Relaxed point defects in Zn2BeO3 (Cmc21)

Each is one defect in a periodic cell, named by the atoms that it adds and removes. Nearby atoms may have rearranged, and its site needn't be the most stable one. Unless it was free, the lattice is the bulk crystal's, which may come from another functional.

One O vacancy (Be16O47Zn32, charge +2), loosely relaxed in r2SCAN:
95
Lattice="0 -10.5864 0 -9.183 -5.2932 0 0 -5.2932 -9.7127" pbc="T T T"
Be -0.007 -6.127 -9.706
O -4.574 -13.857 -8.06
O -0.038 -11.217 -8.051
O -4.56 -8.559 -8.052
O -9.171 -11.205 -8.024
O -5.903 -16.839 -7.756
O -1.317 -8.914 -7.778
O -7.826 -14.236 -7.731
O -1.319 -14.218 -7.738
O -5.964 -11.599 -7.747
O -3.263 -11.554 -7.738
O -3.234 -6.264 -7.734
Zn -6.026 -14.889 -7.28
Zn -3.152 -14.942 -7.29
Be -4.582 -12.421 -7.277
Zn -7.727 -12.33 -7.251
Zn -1.497 -12.297 -7.282
Zn -3.038 -9.651 -7.303
Be -0.012 -9.724 -7.274
Be -4.572 -7.097 -7.267
Zn -1.503 -7.054 -7.297
Zn -7.674 -17.217 -7.227
Zn -5.733 -9.8 -7.234
Be -0.353 -4.681 -7.152
O -9.18 -15.233 -5.618
O -4.601 -12.589 -5.625
O -4.595 -7.294 -5.625
O -0.02 -4.647 -5.629
O -7.841 -17.556 -5.352
O -5.95 -14.901 -5.296
O -3.241 -14.885 -5.321
O -7.845 -12.258 -5.279
O -1.355 -12.242 -5.315
O -5.962 -9.605 -5.347
O -3.259 -9.596 -5.338
O -1.349 -6.95 -5.327
Be -4.59 -14.055 -4.85
Zn -3.136 -11.507 -4.855
Zn -7.722 -8.871 -4.859
Zn -1.484 -8.866 -4.858
Be -4.586 -8.75 -4.851
Zn -3.125 -6.215 -4.858
Zn -7.722 -14.173 -4.803
Zn -6.065 -11.543 -4.832
Be -0.023 -11.409 -4.848
Zn -6.041 -6.233 -4.833
Be -0.009 -6.141 -4.831
Zn -1.499 -3.546 -4.803
O -9.179 -16.522 -3.202
O -4.579 -13.869 -3.196
O -4.595 -8.583 -3.21
O -0.019 -5.933 -3.192
O -5.936 -11.563 -2.866
O -3.244 -11.57 -2.881
O -7.839 -8.927 -2.901
O -1.351 -8.927 -2.886
O -5.948 -6.288 -2.868
O -3.255 -6.275 -2.887
O -1.343 -3.625 -2.853
O -7.823 -14.208 -2.788
Zn -6 -14.967 -2.462
Be -4.582 -12.408 -2.422
Zn -1.473 -12.293 -2.428
Zn -7.719 -12.241 -2.448
Be -0.032 -9.779 -2.441
Zn -3.135 -9.657 -2.435
Zn -6.056 -9.639 -2.436
Be -4.589 -7.124 -2.429
Zn -7.727 -7.016 -2.428
Zn -1.489 -7.009 -2.435
Be 0.001 -4.469 -2.424
Zn -3.119 -4.365 -2.432
O -4.592 -12.601 -0.767
O -9.165 -9.965 -0.771
O -0.03 -9.958 -0.752
O -4.586 -7.305 -0.774
O -5.944 -9.59 -0.456
O -3.254 -9.611 -0.452
O -1.349 -6.964 -0.45
Zn -7.683 -14.16 -0.409
O -7.831 -12.26 -0.402
O -7.851 -6.954 -0.442
O -5.932 -4.325 -0.414
O -3.246 -4.315 -0.449
O -1.347 -1.661 -0.436
Zn -1.458 -3.59 -0.064
Zn -6.037 -11.499 -0.035
Zn -3.128 -11.523 -0.012
Zn -7.72 -8.872 -0.008
Zn -1.498 -8.871 -0.022
Be -4.591 -8.764 -0.012
Zn -6.063 -6.262 -0.03
Zn -3.13 -6.231 -0.013
Be -0.019 -6.125 -0.004
Be -4.571 -3.464 -0.006

One O vacancy (Be16O47Zn32, charge +1, atomic moments summing to 0.6 μB), loosely relaxed in r2SCAN:
95
Lattice="0 -10.5864 0 -9.183 -5.2932 0 0 -5.2932 -9.7127" pbc="T T T"
Be -9.179 -16.711 -9.706
Be -9.173 -11.407 -9.707
O -4.616 -13.843 -8.058
O -4.573 -8.558 -8.057
O -9.15 -16.55 -8.04
O -0.006 -5.925 -8.022
O -5.916 -16.847 -7.751
O -1.34 -8.966 -7.755
O -7.84 -14.21 -7.736
O -1.342 -14.221 -7.731
O -3.241 -11.577 -7.74
O -5.95 -11.514 -7.739
O -3.225 -6.263 -7.736
Zn -7.661 -17.618 -7.343
Be -9.168 -15.065 -7.271
Zn -6.067 -14.93 -7.286
Zn -3.181 -14.931 -7.297
Be -4.595 -12.383 -7.273
Zn -7.693 -12.301 -7.281
Zn -1.464 -12.282 -7.279
Zn -3.127 -9.665 -7.299
Zn -6.071 -9.594 -7.346
Be -4.573 -7.096 -7.28
Zn -1.502 -7.089 -7.291
Be -0.332 -4.665 -7.161
O -9.18 -15.24 -5.617
O -4.6 -12.582 -5.622
O -4.59 -7.287 -5.629
O -0.029 -4.651 -5.621
O -7.839 -17.562 -5.377
O -5.963 -9.583 -5.373
O -5.943 -14.893 -5.311
O -3.245 -14.886 -5.32
O -7.836 -12.237 -5.307
O -1.351 -12.244 -5.305
O -3.253 -9.595 -5.323
O -1.344 -6.966 -5.317
Be -9.181 -16.706 -4.864
Zn -7.717 -14.157 -4.859
Be -4.598 -14.052 -4.852
Zn -6.057 -11.5 -4.861
Zn -3.134 -11.507 -4.858
Zn -7.722 -8.868 -4.853
Be -4.594 -8.752 -4.872
Zn -6.065 -6.224 -4.865
Zn -3.121 -6.219 -4.862
Zn -1.473 -8.889 -4.846
Be -0.002 -6.145 -4.833
Zn -1.501 -3.551 -4.808
O -9.163 -16.522 -3.195
O -4.588 -13.874 -3.193
O -9.181 -11.235 -3.189
O -4.599 -8.583 -3.211
O -7.827 -14.213 -2.874
O -5.932 -11.562 -2.882
O -3.235 -11.57 -2.878
O -7.841 -8.926 -2.891
O -1.341 -8.935 -2.862
O -5.942 -6.277 -2.888
O -3.241 -6.281 -2.886
O -1.346 -3.633 -2.852
Be -9.163 -15.052 -2.421
Zn -6.051 -14.95 -2.441
Be -4.583 -12.407 -2.429
Zn -7.703 -12.3 -2.442
Zn -1.456 -12.292 -2.434
Be -9.18 -9.771 -2.42
Zn -3.135 -9.653 -2.437
Zn -6.06 -9.647 -2.438
Be -4.592 -7.115 -2.439
Zn -7.711 -7.013 -2.426
Zn -1.468 -7.013 -2.431
Zn -3.131 -4.368 -2.43
O -4.583 -12.587 -0.769
O -9.168 -9.957 -0.761
O -4.589 -7.295 -0.776
O -9.143 -15.219 -0.725
O -5.941 -9.588 -0.46
O -3.24 -4.309 -0.451
O -7.822 -12.257 -0.436
O -3.242 -9.596 -0.444
O -7.834 -6.951 -0.438
O -1.341 -6.956 -0.443
O -5.931 -4.304 -0.439
O -1.332 -1.653 -0.443
Zn -7.67 -14.143 -0.006
Zn -6.037 -11.496 -0.024
Zn -3.115 -11.517 -0.011
Zn -7.718 -8.871 -0.004
Zn -1.466 -8.869 -0.025
Be -4.594 -8.754 -0.007
Zn -6.049 -6.232 -0.016
Zn -3.124 -6.227 -0.011
Zn -1.46 -3.584 -0.025
Be -4.569 -3.459 -0.004

One Zn vacancy (Be16O48Zn31, charge -2), relaxed in r2SCAN:
95
Lattice="0 -10.5864 0 -9.183 -5.2932 0 0 -5.2932 -9.7127" pbc="T T T"
Zn -1.447 -8.876 -9.697
O -0.032 -11.181 -8.054
O 0 -5.925 -8.055
O -4.596 -13.865 -8.047
O -4.557 -8.555 -8.045
O -5.917 -16.857 -7.733
O -7.835 -14.213 -7.74
O -1.344 -14.205 -7.735
O -5.945 -11.586 -7.731
O -3.255 -11.569 -7.732
O -1.348 -8.906 -7.711
O -3.236 -6.258 -7.729
O -7.853 -8.925 -7.471
Zn -7.726 -17.618 -7.443
Zn -6.099 -9.629 -7.442
Zn -6.058 -14.954 -7.298
Zn -3.113 -14.923 -7.302
Be -4.607 -12.402 -7.275
Zn -7.725 -12.288 -7.293
Zn -1.461 -12.294 -7.304
Be -9.176 -9.753 -7.261
Be -0.002 -9.747 -7.271
Zn -3.13 -9.649 -7.292
Be -4.582 -7.104 -7.272
Zn -1.458 -6.986 -7.287
O -4.606 -12.589 -5.609
O -0.002 -9.933 -5.623
O -4.598 -7.293 -5.609
O -0.084 -4.694 -5.58
O -7.842 -17.509 -5.357
O -5.945 -14.888 -5.323
O -3.267 -14.887 -5.313
O -7.86 -12.247 -5.32
O -1.365 -12.239 -5.325
O -5.914 -9.618 -5.342
O -3.245 -9.6 -5.312
O -1.372 -6.968 -5.3
Zn -7.72 -8.869 -5.032
Be -9.176 -16.708 -4.879
Zn -7.715 -14.155 -4.853
Zn -6.094 -11.506 -4.856
Zn -3.139 -11.511 -4.86
Zn -1.47 -8.878 -4.865
Be -4.604 -8.776 -4.858
Zn -6.091 -6.218 -4.859
Zn -3.138 -6.212 -4.857
Zn -1.493 -3.563 -4.859
Be -4.614 -14.059 -4.838
Be -0.023 -6.132 -4.822
O -4.611 -13.889 -3.181
O -9.176 -11.258 -3.17
O -0.009 -11.256 -3.231
O -4.601 -8.595 -3.186
O -7.844 -8.936 -2.963
O -7.854 -14.24 -2.909
O -5.953 -11.6 -2.875
O -3.243 -11.563 -2.882
O -1.359 -8.92 -2.904
O -5.951 -6.272 -2.881
O -3.254 -6.282 -2.876
O -1.364 -3.629 -2.89
Zn -6.094 -9.678 -2.451
Zn -7.726 -7.032 -2.461
Be 0 -4.472 -2.454
Be -4.592 -12.417 -2.424
Zn -1.457 -12.296 -2.407
Be -0.009 -9.789 -2.402
Zn -3.116 -9.641 -2.391
Be -4.614 -7.118 -2.421
Zn -1.469 -7.015 -2.426
Zn -3.141 -4.363 -2.422
Zn -6.126 -14.926 -2.302
Zn -7.73 -12.383 -2.3
O -4.545 -12.587 -0.767
O -0.081 -10.045 -0.85
O -4.608 -7.303 -0.765
O 0.001 -4.604 -0.789
O -5.904 -9.625 -0.463
O -7.838 -6.993 -0.47
O -1.352 -6.926 -0.451
O -7.844 -12.134 -0.407
O -3.197 -9.562 -0.419
O -5.805 -4.351 -0.422
O -3.184 -4.314 -0.443
O -1.355 -1.697 -0.431
Zn -6.068 -11.594 -0.015
Zn -3.096 -11.482 -0.013
Be -9.163 -11.377 -0.015
Zn -7.677 -8.898 -0.014
Zn -1.27 -8.851 -0.014
Be -4.575 -8.763 -0.005
Zn -6.107 -6.181 -0.014
Zn -3.143 -6.234 -0.012
Be -9.173 -6.088 -0.031
Be -4.56 -3.49 -0.004

One Zn vacancy (Be16O48Zn31, charge -1, atomic moments summing to 0.9 μB), loosely relaxed in r2SCAN:
95
Lattice="0 -10.5864 0 -9.183 -5.2932 0 0 -5.2932 -9.7127" pbc="T T T"
Be -0.013 -11.388 -9.707
Zn -1.453 -8.87 -9.705
Be -4.549 -8.768 -9.706
O -9.181 -11.216 -8.055
O -0.025 -11.196 -8.051
O -4.595 -13.866 -8.048
O -4.561 -8.558 -8.046
O -5.926 -16.855 -7.742
O -7.835 -14.212 -7.741
O -1.345 -14.212 -7.729
O -5.945 -11.578 -7.733
O -3.251 -11.567 -7.732
O -1.348 -8.908 -7.727
O -3.237 -6.263 -7.734
O -7.844 -8.916 -7.503
Zn -7.723 -17.61 -7.391
Zn -6.086 -9.629 -7.407
Zn -6.056 -14.946 -7.292
Zn -3.12 -14.929 -7.293
Be -4.603 -12.401 -7.276
Zn -7.723 -12.287 -7.289
Zn -1.466 -12.299 -7.293
Be -9.177 -9.754 -7.264
Be -0.002 -9.749 -7.275
Zn -3.128 -9.649 -7.287
Be -4.587 -7.103 -7.274
Zn -1.458 -6.988 -7.284
O -4.607 -12.59 -5.611
O -0.006 -9.937 -5.627
O -4.598 -7.292 -5.613
O -0.072 -4.688 -5.587
O -7.841 -17.514 -5.342
O -5.95 -14.89 -5.318
O -3.268 -14.89 -5.308
O -7.858 -12.253 -5.314
O -1.36 -12.241 -5.317
O -5.92 -9.617 -5.338
O -3.248 -9.601 -5.31
O -1.368 -6.966 -5.301
Zn -7.72 -8.871 -5.003
Be -9.179 -16.706 -4.872
Zn -7.72 -14.162 -4.859
Zn -6.091 -11.509 -4.86
Zn -3.139 -11.514 -4.863
Zn -1.474 -8.877 -4.864
Be -4.603 -8.771 -4.86
Zn -6.082 -6.219 -4.858
Zn -3.137 -6.216 -4.857
Zn -1.494 -3.568 -4.86
Be -4.615 -14.059 -4.839
Be -0.02 -6.133 -4.828
O -4.612 -13.889 -3.179
O -9.18 -11.258 -3.171
O -0.006 -11.246 -3.221
O -4.603 -8.589 -3.189
O -7.845 -8.937 -2.953
O -7.851 -14.23 -2.895
O -5.956 -11.595 -2.872
O -3.247 -11.574 -2.882
O -1.359 -8.923 -2.898
O -5.951 -6.264 -2.877
O -3.257 -6.285 -2.875
O -1.358 -3.639 -2.886
Be -9.178 -9.769 -2.455
Zn -6.089 -9.67 -2.455
Zn -7.723 -7.033 -2.466
Zn -7.73 -12.366 -2.351
Be -4.596 -12.418 -2.424
Zn -1.46 -12.304 -2.436
Be -0.014 -9.783 -2.41
Zn -3.125 -9.653 -2.415
Be -4.614 -7.116 -2.42
Zn -1.48 -7.017 -2.431
Zn -3.141 -4.367 -2.435
Zn -6.118 -14.929 -2.323
O -4.547 -12.585 -0.762
O -0.089 -10.033 -0.84
O -9.177 -9.913 -0.781
O -4.61 -7.3 -0.76
O -5.911 -9.624 -0.463
O -7.834 -6.984 -0.473
O -1.335 -1.685 -0.452
O -7.837 -12.095 -0.449
O -3.205 -9.573 -0.433
O -1.352 -6.941 -0.449
O -5.789 -4.359 -0.438
O -3.189 -4.317 -0.449
Zn -6.041 -11.566 -0.013
Zn -3.087 -11.49 -0.01
Zn -7.676 -8.884 -0.009
Zn -1.325 -8.865 -0.001
Be -4.576 -8.765 0
Zn -6.103 -6.194 -0.006
Zn -3.141 -6.238 -0.008
Be -9.158 -6.093 -0.017

One Be vacancy (Be15O48Zn32, charge -2), relaxed in r2SCAN:
95
Lattice="0 -10.5864 0 -9.183 -5.2932 0 0 -5.2932 -9.7127" pbc="T T T"
Zn -6.059 -16.818 -9.7
Zn -3.126 -11.524 -9.701
Be 0 -11.406 -9.708
Zn -7.76 -19.514 -9.591
Zn -1.425 -14.221 -9.592
O -9.182 -11.432 -8.231
O -4.64 -13.841 -8.065
O -0.001 -11.17 -8.053
O -4.545 -8.549 -8.065
O -5.899 -16.806 -7.722
O -7.84 -14.175 -7.735
O -1.559 -14.075 -7.711
O -5.95 -11.563 -7.74
O -3.288 -11.513 -7.723
O -1.346 -8.882 -7.736
O -7.625 -8.782 -7.712
O -3.237 -6.27 -7.74
Zn -7.718 -17.541 -7.299
Zn -6.092 -14.903 -7.288
Zn -3.174 -14.94 -7.291
Be -4.613 -12.389 -7.287
Zn -7.772 -12.176 -7.253
Zn -1.47 -12.247 -7.299
Be -0.002 -9.711 -7.29
Zn -6.012 -9.647 -7.29
Zn -3.094 -9.61 -7.288
Be -4.574 -7.096 -7.287
Zn -1.415 -6.883 -7.251
O -4.61 -12.6 -5.619
O 0 -9.94 -5.628
O -4.575 -7.307 -5.619
O 0 -4.73 -5.407
O -7.83 -17.517 -5.297
O -5.946 -14.894 -5.302
O -3.283 -14.907 -5.29
O -7.836 -12.279 -5.269
O -1.354 -12.223 -5.297
O -5.901 -9.614 -5.29
O -3.239 -9.602 -5.302
O -1.349 -6.985 -5.268
Zn -7.741 -8.897 -5.017
Zn -1.442 -3.604 -5.022
Zn -7.722 -14.177 -4.858
Zn -6.084 -11.515 -4.854
Zn -3.136 -11.524 -4.886
Be 0 -11.404 -4.859
Zn -1.463 -8.883 -4.859
Zn -6.048 -6.231 -4.889
Zn -3.101 -6.222 -4.854
Be -4.602 -14.064 -4.839
Be -4.581 -8.772 -4.839
Be 0 -6.13 -4.766
O -4.597 -13.88 -3.179
O -0.001 -11.224 -3.208
O -4.586 -8.587 -3.179
O 0 -6.017 -3.097
O -7.835 -14.24 -2.88
O -5.943 -11.581 -2.869
O -3.267 -11.57 -2.906
O -7.836 -8.953 -2.928
O -1.35 -8.946 -2.881
O -5.917 -6.277 -2.908
O -3.242 -6.289 -2.869
O -1.348 -3.66 -2.931
Zn -1.481 -12.34 -2.539
Zn -7.703 -7.046 -2.539
Be -0.002 -4.49 -2.46
Zn -6.062 -14.957 -2.417
Be -4.597 -12.411 -2.421
Zn -7.698 -12.341 -2.375
Be -0.002 -9.774 -2.413
Zn -6.087 -9.653 -2.445
Zn -3.122 -9.665 -2.417
Be -4.589 -7.117 -2.421
Zn -1.486 -7.048 -2.374
Zn -3.097 -4.36 -2.446
O -4.587 -12.586 -0.764
O -0.001 -9.955 -0.777
O -4.598 -7.294 -0.764
O -0.001 -4.646 -0.769
O -7.811 -6.985 -0.58
O -1.374 -1.693 -0.581
O -5.946 -9.607 -0.46
O -3.251 -9.607 -0.453
O -5.933 -4.313 -0.453
O -3.24 -4.314 -0.461
O -7.835 -12.259 -0.416
O -1.35 -6.966 -0.416
Be 0 -0.897 -0.068
Zn -3.09 -11.524 -0.009
Zn -7.725 -8.859 -0.005
Be -4.598 -8.765 0
Zn -6.093 -6.231 -0.01
Zn -1.461 -3.566 -0.004
Be -4.585 -3.472 0

One Be vacancy (Be15O48Zn32, charge -1, atomic moments summing to 0.9 μB), relaxed in r2SCAN:
95
Lattice="0 -10.5864 0 -9.183 -5.2932 0 0 -5.2932 -9.7127" pbc="T T T"
Zn -6.059 -16.817 -9.711
Zn -1.448 -14.209 -9.655
Zn -3.129 -11.523 -9.711
Be -0.001 -11.413 -9.709
Zn -7.743 -19.508 -9.65
O -0.003 -6.109 -8.204
O -4.622 -13.857 -8.056
O -4.562 -8.563 -8.057
O 0 -11.187 -8.048
O -5.918 -16.824 -7.728
O -7.841 -14.18 -7.735
O -1.542 -14.106 -7.748
O -5.935 -11.57 -7.742
O -3.262 -11.537 -7.727
O -1.348 -8.893 -7.736
O -7.641 -8.805 -7.747
O -3.249 -6.277 -7.74
Zn -7.717 -17.553 -7.292
Zn -3.173 -14.959 -7.287
Zn -6.089 -14.914 -7.288
Be -4.599 -12.399 -7.28
Zn -1.462 -12.264 -7.293
Zn -7.748 -12.207 -7.276
Zn -6.014 -9.663 -7.286
Be -0.002 -9.72 -7.283
Zn -3.1 -9.626 -7.288
Be -4.586 -7.105 -7.28
Zn -1.439 -6.921 -7.279
O -4.6 -12.595 -5.618
O -0.001 -9.937 -5.625
O -4.583 -7.301 -5.618
O -9.178 -9.976 -5.394
O -7.829 -17.52 -5.301
O -5.946 -14.89 -5.306
O -3.274 -14.902 -5.298
O -7.834 -12.259 -5.294
O -1.353 -12.23 -5.303
O -5.908 -9.609 -5.297
O -3.237 -9.597 -5.306
O -1.347 -6.965 -5.295
Zn -1.463 -3.591 -4.954
Zn -7.721 -14.161 -4.862
Zn -6.073 -11.516 -4.855
Zn -3.133 -11.516 -4.872
Be 0 -11.403 -4.857
Zn -7.714 -8.878 -4.942
Zn -1.463 -8.867 -4.863
Zn -6.049 -6.221 -4.87
Zn -3.108 -6.224 -4.855
Be -4.601 -14.06 -4.843
Be -9.18 -11.425 -4.79
Be -4.581 -8.767 -4.842
O -4.595 -13.877 -3.184
O -0.002 -11.225 -3.205
O -4.588 -8.583 -3.183
O -9.182 -11.29 -3.122
O -7.836 -14.232 -2.883
O -5.942 -11.578 -2.872
O -3.261 -11.57 -2.895
O -7.833 -8.945 -2.901
O -1.35 -8.936 -2.883
O -5.923 -6.276 -2.894
O -3.243 -6.285 -2.872
O -1.352 -3.653 -2.909
Zn -1.478 -12.326 -2.505
Zn -7.707 -7.032 -2.506
Zn -6.061 -14.952 -2.427
Be -4.596 -12.41 -2.422
Zn -7.7 -12.33 -2.392
Be -0.003 -9.769 -2.426
Zn -6.071 -9.655 -2.437
Zn -3.123 -9.659 -2.428
Be -4.59 -7.117 -2.421
Zn -1.483 -7.033 -2.393
Be -0.002 -4.487 -2.447
Zn -3.112 -4.362 -2.44
O -4.589 -12.592 -0.763
O -0.004 -9.953 -0.779
O -4.597 -7.298 -0.762
O -0.002 -4.653 -0.765
O -5.945 -9.607 -0.453
O -3.253 -9.609 -0.457
O -7.821 -6.979 -0.547
O -5.935 -4.316 -0.457
O -3.242 -4.314 -0.456
O -1.369 -1.687 -0.548
O -7.837 -12.263 -0.425
O -1.351 -6.967 -0.424
Be -0.004 -0.881 -0.063
Zn -3.102 -11.526 -0.011
Zn -7.726 -8.864 -0.005
Be -4.597 -8.767 0.001
Zn -6.087 -6.233 -0.012
Zn -1.462 -3.572 -0.005
Be -4.589 -3.473 0

One interstitial O atom (Be16O49Zn32, charge -2), loosely relaxed in r2SCAN:
97
Lattice="0 -10.5864 0 -9.183 -5.2932 0 0 -5.2932 -9.7127" pbc="T T T"
Zn -3.057 -16.775 -9.676
Zn -3.137 -11.577 -9.663
Be -9.173 -11.388 -9.697
Be -0.03 -11.434 -9.693
Be -4.515 -8.794 -9.665
Zn -1.51 -8.843 -9.673
O -4.589 -13.874 -8.054
O -0.025 -5.906 -8.068
O -0.01 -11.269 -8.025
O -4.515 -8.589 -8.038
O -7.833 -14.294 -7.855
O -5.911 -16.907 -7.83
O -1.372 -14.225 -7.762
O -5.931 -11.582 -7.755
O -7.858 -8.917 -7.799
O -3.243 -11.583 -7.683
O -1.333 -8.917 -7.708
O -3.205 -6.259 -7.721
Zn -6.073 -15 -7.374
Zn -7.735 -12.374 -7.444
Zn -6.069 -9.627 -7.408
Zn -7.675 -17.604 -7.304
Be -9.164 -15.077 -7.307
Zn -3.131 -14.938 -7.271
Be -4.602 -12.416 -7.281
Zn -1.456 -12.337 -7.269
Be -4.56 -7.104 -7.303
Be -0.016 -4.457 -7.283
Zn -3.095 -9.66 -7.23
Zn -1.42 -6.989 -7.211
O -0.038 -4.604 -5.668
O -9.163 -15.283 -5.645
O -4.613 -12.589 -5.604
O -4.541 -7.234 -5.635
O -7.944 -12.435 -5.535
O -5.782 -9.492 -5.527
O -5.914 -14.929 -5.354
O -7.818 -17.587 -5.298
O -3.238 -14.859 -5.304
O -1.352 -12.26 -5.292
O -3.17 -9.582 -5.26
O -1.363 -6.941 -5.278
Zn -6.09 -11.496 -5.053
Be -9.177 -16.723 -4.864
Zn -7.684 -14.207 -4.886
Zn -3.131 -11.509 -4.856
Zn -1.385 -8.826 -4.862
Be -4.554 -8.727 -4.914
Zn -6.042 -6.25 -4.861
Be -4.592 -14.07 -4.843
Zn -7.627 -8.917 -4.812
Zn -3.079 -6.19 -4.847
Zn -1.445 -3.597 -4.807
Be -8.911 -11.277 -4.745
O -7.387 -10.676 -4.006
O -4.574 -13.901 -3.184
O -0.007 -11.173 -3.216
O -4.686 -8.582 -3.223
O -0.264 -5.908 -3.081
O -7.868 -14.154 -2.899
O -3.212 -11.585 -2.888
O -1.402 -8.947 -2.869
O -3.324 -6.305 -2.879
O -5.967 -6.217 -2.871
O -1.447 -3.593 -2.836
Zn -6.217 -9.741 -2.571
O -8 -8.751 -2.589
Zn -7.732 -12.149 -2.541
Zn -3.214 -9.663 -2.485
Zn -6.094 -14.864 -2.429
Zn -1.44 -12.272 -2.435
O -5.815 -11.679 -2.406
Be -0.027 -9.719 -2.444
Be -4.653 -7.125 -2.435
Zn -1.575 -7.061 -2.378
Zn -7.733 -6.884 -2.384
Zn -3.154 -4.417 -2.389
Be -4.494 -12.462 -2.328
Be -0.119 -4.442 -2.343
O -0.002 -9.938 -0.79
O -4.608 -7.304 -0.769
O -4.375 -12.685 -0.68
O -0.114 -4.683 -0.693
O -7.872 -12.222 -0.476
O -5.944 -9.588 -0.469
O -3.265 -9.602 -0.486
O -1.306 -1.655 -0.458
O -1.383 -7.004 -0.396
O -7.816 -6.895 -0.38
O -3.231 -4.399 -0.411
O -5.927 -4.269 -0.438
Zn -5.996 -11.554 -0.218
Zn -7.738 -8.887 -0.18
Zn -7.736 -14.112 -0.065
Zn -1.488 -8.912 -0.014
Be -4.628 -8.781 -0.026
Zn -6.036 -6.195 -0.02

One interstitial O atom (Be16O49Zn32, charge -1, atomic moments summing to 0.9 μB), loosely relaxed in r2SCAN:
97
Lattice="0 -10.5864 0 -9.183 -5.2932 0 0 -5.2932 -9.7127" pbc="T T T"
Zn -3.143 -11.551 -9.668
Be -9.178 -11.402 -9.699
Be -0.021 -11.419 -9.697
Zn -1.51 -8.852 -9.675
Be -4.556 -8.776 -9.696
O -4.596 -13.873 -8.062
O -4.544 -8.574 -8.056
O -0.007 -5.916 -8.062
O -9.169 -16.532 -8.035
O -5.913 -16.878 -7.777
O -7.827 -14.245 -7.788
O -1.369 -14.212 -7.779
O -5.927 -11.579 -7.76
O -7.848 -8.915 -7.783
O -3.244 -11.571 -7.692
O -1.338 -8.914 -7.707
O -3.217 -6.263 -7.742
Zn -7.714 -12.32 -7.368
Zn -6.058 -9.644 -7.376
Zn -7.682 -17.597 -7.298
Be -9.168 -15.058 -7.288
Zn -6.059 -14.964 -7.318
Zn -3.128 -14.934 -7.285
Be -4.599 -12.409 -7.273
Zn -1.452 -12.312 -7.298
Be -4.559 -7.107 -7.291
Be -0.027 -4.45 -7.295
Zn -3.113 -9.65 -7.245
Zn -1.44 -6.984 -7.234
O -0.073 -4.602 -5.682
O -9.149 -15.252 -5.63
O -4.598 -12.587 -5.602
O -4.539 -7.261 -5.629
O -5.796 -9.553 -5.474
O -7.838 -12.355 -5.426
O -7.808 -17.556 -5.307
O -5.913 -14.916 -5.326
O -3.237 -14.885 -5.317
O -1.328 -12.241 -5.318
O -3.173 -9.585 -5.27
O -1.305 -6.942 -5.291
Be -9.167 -16.705 -4.863
Zn -7.68 -14.198 -4.857
Zn -6.03 -11.491 -4.854
Zn -3.103 -11.514 -4.861
Zn -7.669 -8.868 -4.89
Zn -1.399 -8.834 -4.854
Be -4.55 -8.748 -4.897
Zn -6.025 -6.241 -4.856
Zn -3.055 -6.213 -4.857
Be -4.576 -14.074 -4.843
Be -9.048 -11.293 -4.755
Zn -1.467 -3.562 -4.833
O -7.532 -10.608 -4.024
O -9.168 -16.489 -3.211
O -4.557 -13.925 -3.186
O -4.67 -8.6 -3.214
O -0.273 -5.943 -3.056
O -7.863 -14.162 -2.883
O -3.198 -11.601 -2.887
O -1.391 -8.964 -2.867
O -3.319 -6.321 -2.893
O -5.967 -6.244 -2.869
O -1.423 -3.598 -2.855
O -5.803 -11.678 -2.766
O -7.966 -8.827 -2.692
Zn -7.744 -12.184 -2.502
Zn -6.165 -9.73 -2.516
Zn -3.199 -9.681 -2.477
Zn -6.085 -14.891 -2.437
Be -4.51 -12.467 -2.395
Zn -1.43 -12.281 -2.435
Be -0.016 -9.741 -2.435
Be -4.647 -7.137 -2.435
Zn -1.598 -7.092 -2.362
Zn -7.725 -6.943 -2.397
Zn -3.131 -4.434 -2.417
Be -0.128 -4.464 -2.35
O -9.179 -15.241 -0.781
O -4.605 -7.309 -0.771
O -4.507 -12.63 -0.733
O -0.077 -4.657 -0.7
O -7.846 -12.216 -0.483
O -5.952 -9.616 -0.486
O -3.268 -9.61 -0.483
O -1.326 -1.659 -0.453
O -1.375 -6.987 -0.389
O -7.825 -6.929 -0.41
O -3.247 -4.359 -0.434
O -5.935 -4.287 -0.449
Zn -7.727 -14.128 -0.057
Zn -6.03 -11.543 -0.079
Zn -7.732 -8.882 -0.081
Zn -3.092 -11.507 0
Zn -1.488 -8.91 -0.027
Be -4.617 -8.782 -0.024
Zn -6.046 -6.207 -0.022
